Relaxed crystal structures

Ba3MgTiWO9 (P63mc), relaxed in HSE06:
{"group": "P6_3mc", "cell": {"a": 5.794, "c": 14.167}, "sites": [["Ba", "2a", 0, 0, 0], ["Ba", "2b", "1/3", "2/3", 0.1449], ["Ba", "2b", "1/3", "2/3", 0.8377], ["Mg", "2a", 0, 0, 0.2419], ["Ti", "2b", "1/3", "2/3", 0.6013], ["W", "2b", "1/3", "2/3", 0.3998], ["O", "6c", 0.1717, 0.8283, 0.6604], ["O", "6c", 0.1742, 0.8258, 0.3312], ["O", "6c", 0.4817, 0.5183, 0.4904]]}

MgTi2Ta2O10 (P42/mnm), relaxed in HSE06:
{"group": "P4_2/mnm", "cell": {"a": 4.661, "c": 15.095}, "sites": [["Mg", "2a", 0, 0, 0], ["Ti", "4e", 0, 0, 0.1946], ["Ta", "4e", 0, 0, 0.3975], ["O", "4f", 0.3105, 0.3105, 0], ["O", "8j", 0.3025, 0.3025, 0.2007], ["O", "8j", 0.3008, 0.3008, 0.3926]]}

PbBi2MgTi2O9 (P3c1), relaxed in HSE06:
{"group": "P3c1", "cell": {"a": 5.587, "c": 13.973}, "sites": [["Pb", "2a", 0, 0, 0.988], ["Bi", "2b", "1/3", "2/3", 0.1706], ["Bi", "2c", "2/3", "1/3", 0.3273], ["Mg", "2a", 0, 0, 0.2153], ["Ti", "2b", "1/3", "2/3", 0.3856], ["Ti", "2c", "2/3", "1/3", 0.0591], ["O", "6d", 0.4698, 0.0113, 0.9478], ["O", "6d", 0.1125, 0.3629, 0.2854], ["O", "6d", 0.7788, 0.6625, 0.6183]]}

Pb2BiMgTiNbO9 (P3c1), relaxed in HSE06:
{"group": "P3c1", "cell": {"a": 5.669, "c": 14.088}, "sites": [["Pb", "2a", 0, 0, 0.988], ["Bi", "2b", "1/3", "2/3", 0.1667], ["Pb", "2c", "2/3", "1/3", 0.3044], ["Mg", "2a", 0, 0, 0.2098], ["Nb", "2b", "1/3", "2/3", 0.3845], ["Ti", "2c", "2/3", "1/3", 0.0513], ["O", "6d", 0.4791, 0.0058, 0.9464], ["O", "6d", 0.1428, 0.3618, 0.2782], ["O", "6d", 0.7951, 0.6616, 0.6111]]}

MgTi4O9 (P-1), relaxed in HSE06:
{"group": "P-1", "cell": {"a": 5.576, "b": 7.076, "c": 8.409, "alpha": 110.65, "beta": 74.51, "gamma": 108.82}, "sites": [["Ti", "1a", 0, 0, 0], ["Ti", "1c", 0, 0.5, 0], ["Ti", "2i", 0.3537, 0.3614, 0.2147], ["Ti", "2i", 0.3644, 0.8674, 0.2111], ["Ti", "2i", 0.7297, 0.6845, 0.432], ["Mg", "2i", 0.7295, 0.1836, 0.4251], ["O", "2i", 0.6931, 0.9663, 0.5486], ["O", "2i", 0.0217, 0.3143, 0.7649], ["O", "2i", 0.3611, 0.6527, 0.983], ["O", "2i", 0.7077, -0.0158, 0.1887], ["O", "2i", 0.0959, 0.3192, 0.418], ["O", "2i", 0.5825, 0.3783, 0.3612], ["O", "2i", 0.2502, 0.0409, 0.1395], ["O", "2i", 0.9105, 0.6957, 0.9195], ["O", "2i", 0.582, 0.3476, 0.6862]]}

Bi2MgTiO6 (P21/c), relaxed in HSE06:
{"group": "P2_1/n", "cell": {"a": 5.423, "b": 5.669, "c": 7.786, "beta": 89.65}, "sites": [["Bi", "4e", 0.9921, 0.0476, 0.2486], ["Mg", "2c", 0, 0.5, 0], ["Ti", "2b", 0.5, 0, 0], ["O", "4e", 0.099, 0.4699, 0.2572], ["O", "4e", 0.6828, 0.2919, 0.0495], ["O", "4e", 0.2021, 0.1873, 0.9544]]}

PbBi2MgTi2O9 (Cm), relaxed in HSE06:
{"group": "Cm", "cell": {"a": 10.722, "b": 5.37, "c": 7.249, "beta": 102.01}, "sites": [["Pb", "2a", 0.953, 0, 0.547], ["Bi", "2a", 0.6228, 0, 0.91], ["Bi", "2a", 0.2611, 0, 0.2137], ["Mg", "2a", 0.95, 0, 0.0055], ["Ti", "2a", 0.6317, 0, 0.3455], ["Ti", "2a", 0.3038, 0, 0.6904], ["O", "2a", 0.8008, 0, 0.1198], ["O", "2a", 0.5009, 0, 0.4465], ["O", "2a", 0.1832, 0, 0.8216], ["O", "4b", 0.0849, 0.2524, 0.1355], ["O", "4b", 0.746, 0.2599, 0.4656], ["O", "4b", 0.4175, 0.2465, 0.7926]]}

PbBi2MgTi2O9 (P1), relaxed in HSE06:
{"group": "P1", "cell": {"a": 6.114, "b": 5.423, "c": 7.119, "alpha": 89.61, "beta": 100.61, "gamma": 117.2}, "sites": [["Pb", "1a", 0.906, 0.983, 0.547], ["Bi", "1a", 0.2137, 0.6277, 0.9088], ["Bi", "1a", 0.5614, 0.3616, 0.2098], ["Mg", "1a", 0.9332, 0.9746, 0.03], ["Ti", "1a", 0.2848, 0.668, 0.37], ["Ti", "1a", 0.6215, 0.3272, 0.7033], ["O", "1a", 0.6555, 0.7803, 0.1617], ["O", "1a", 0.0285, 0.5301, 0.4771], ["O", "1a", 0.4013, 0.2298, 0.8492], ["O", "1a", 0.1989, 0.3582, 0.1595], ["O", "1a", 0.1854, 0.8342, 0.1563], ["O", "1a", 0.5154, 0.0119, 0.5124], ["O", "1a", 0.5153, 0.5075, 0.4886], ["O", "1a", 0.8724, 0.696, 0.8098], ["O", "1a", 0.8712, 0.2195, 0.8266]]}

PbBi2MgTi2O9 (P3c1), relaxed in HSEsol:
{"group": "P3c1", "cell": {"a": 5.539, "c": 13.744}, "sites": [["Pb", "2a", 0, 0, 0.988], ["Bi", "2b", "1/3", "2/3", 0.1694], ["Bi", "2c", "2/3", "1/3", 0.3262], ["Mg", "2a", 0, 0, 0.2172], ["Ti", "2b", "1/3", "2/3", 0.3877], ["Ti", "2c", "2/3", "1/3", 0.0599], ["O", "6d", 0.4685, 0.0124, 0.9509], ["O", "6d", 0.1109, 0.3633, 0.2877], ["O", "6d", 0.7756, 0.6629, 0.6211]]}

PbBi2MgTi2O9 (P1), relaxed in HSEsol:
{"group": "P1", "cell": {"a": 5.938, "b": 5.392, "c": 7.001, "alpha": 89.73, "beta": 99, "gamma": 117.5}, "sites": [["Pb", "1a", 0.906, 0.983, 0.547], ["Bi", "1a", 0.2156, 0.6267, 0.9102], ["Bi", "1a", 0.5539, 0.3533, 0.2117], ["Mg", "1a", 0.9252, 0.9735, 0.0299], ["Ti", "1a", 0.276, 0.6652, 0.3707], ["Ti", "1a", 0.616, 0.3266, 0.7041], ["O", "1a", 0.6354, 0.775, 0.1641], ["O", "1a", 0.0077, 0.5227, 0.4813], ["O", "1a", 0.3851, 0.2241, 0.8544], ["O", "1a", 0.183, 0.3525, 0.1631], ["O", "1a", 0.1756, 0.8332, 0.1582], ["O", "1a", 0.5055, 0.0093, 0.5127], ["O", "1a", 0.5013, 0.5014, 0.4916], ["O", "1a", 0.8632, 0.6932, 0.8117], ["O", "1a", 0.8636, 0.2154, 0.8265]]}

PbBi4Mg2Ti3O15 (R3c), relaxed in HSE06:
{"group": "R3c", "cell": {"a": 5.586, "c": 70.042}, "sites": [["Pb", "6a", 0, 0, 0.9981], ["Bi", "6a", 0, 0, 0.1007], ["Bi", "6a", 0, 0, 0.2012], ["Bi", "6a", 0, 0, 0.2992], ["Bi", "6a", 0, 0, 0.3994], ["Mg", "6a", 0, 0, 0.0435], ["Mg", "6a", 0, 0, 0.4437], ["Ti", "6a", 0, 0, 0.1438], ["Ti", "6a", 0, 0, 0.244], ["Ti", "6a", 0, 0, 0.3453], ["O", "18b", 0.5291, 0.9888, 0.9895], ["O", "18b", 0.6629, 0.7801, 0.0237], ["O", "18b", 0.8932, 0.6369, 0.0571], ["O", "18b", 0.0047, 0.4453, 0.0897], ["O", "18b", 0.221, 0.3035, 0.1237]]}

PbBi4Mg2Ti3O15 (P1), relaxed in HSE06:
{"group": "P1", "cell": {"a": 6.081, "b": 5.421, "c": 11.782, "alpha": 88.9, "beta": 85.75, "gamma": 117.45}, "sites": [["Pb", "1a", 0.257, 0.6547, 0.9398], ["Bi", "1a", 0.4263, 0.223, 0.1563], ["Bi", "1a", 0.6448, 0.8937, 0.3342], ["Bi", "1a", 0.8346, 0.4441, 0.5556], ["Bi", "1a", 0.0376, 0.0944, 0.7343], ["Mg", "1a", 0.0862, 0.5386, 0.2202], ["Mg", "1a", 0.4879, 0.7448, 0.6221], ["Ti", "1a", 0.9065, 0.9615, 0.0273], ["Ti", "1a", 0.311, 0.1662, 0.4283], ["Ti", "1a", 0.7013, 0.3745, 0.8267], ["O", "1a", 0.623, 0.8248, 0.1107], ["O", "1a", 0.0226, 0.0078, 0.5101], ["O", "1a", 0.3979, 0.2181, 0.8852], ["O", "1a", 0.746, 0.3167, 0.287], ["O", "1a", 0.1474, 0.5257, 0.6917], ["O", "1a", 0.1077, 0.8277, 0.0989], ["O", "1a", 0.2759, 0.36, 0.2984], ["O", "1a", 0.5111, 0.0066, 0.4917], ["O", "1a", 0.7029, 0.6003, 0.6986], ["O", "1a", 0.8805, 0.1834, 0.8944], ["O", "1a", 0.1081, 0.3087, 0.0878], ["O", "1a", 0.2968, 0.8881, 0.3021], ["O", "1a", 0.5014, 0.4869, 0.4999], ["O", "1a", 0.6926, 0.1101, 0.6975], ["O", "1a", 0.8766, 0.6877, 0.9108]]}
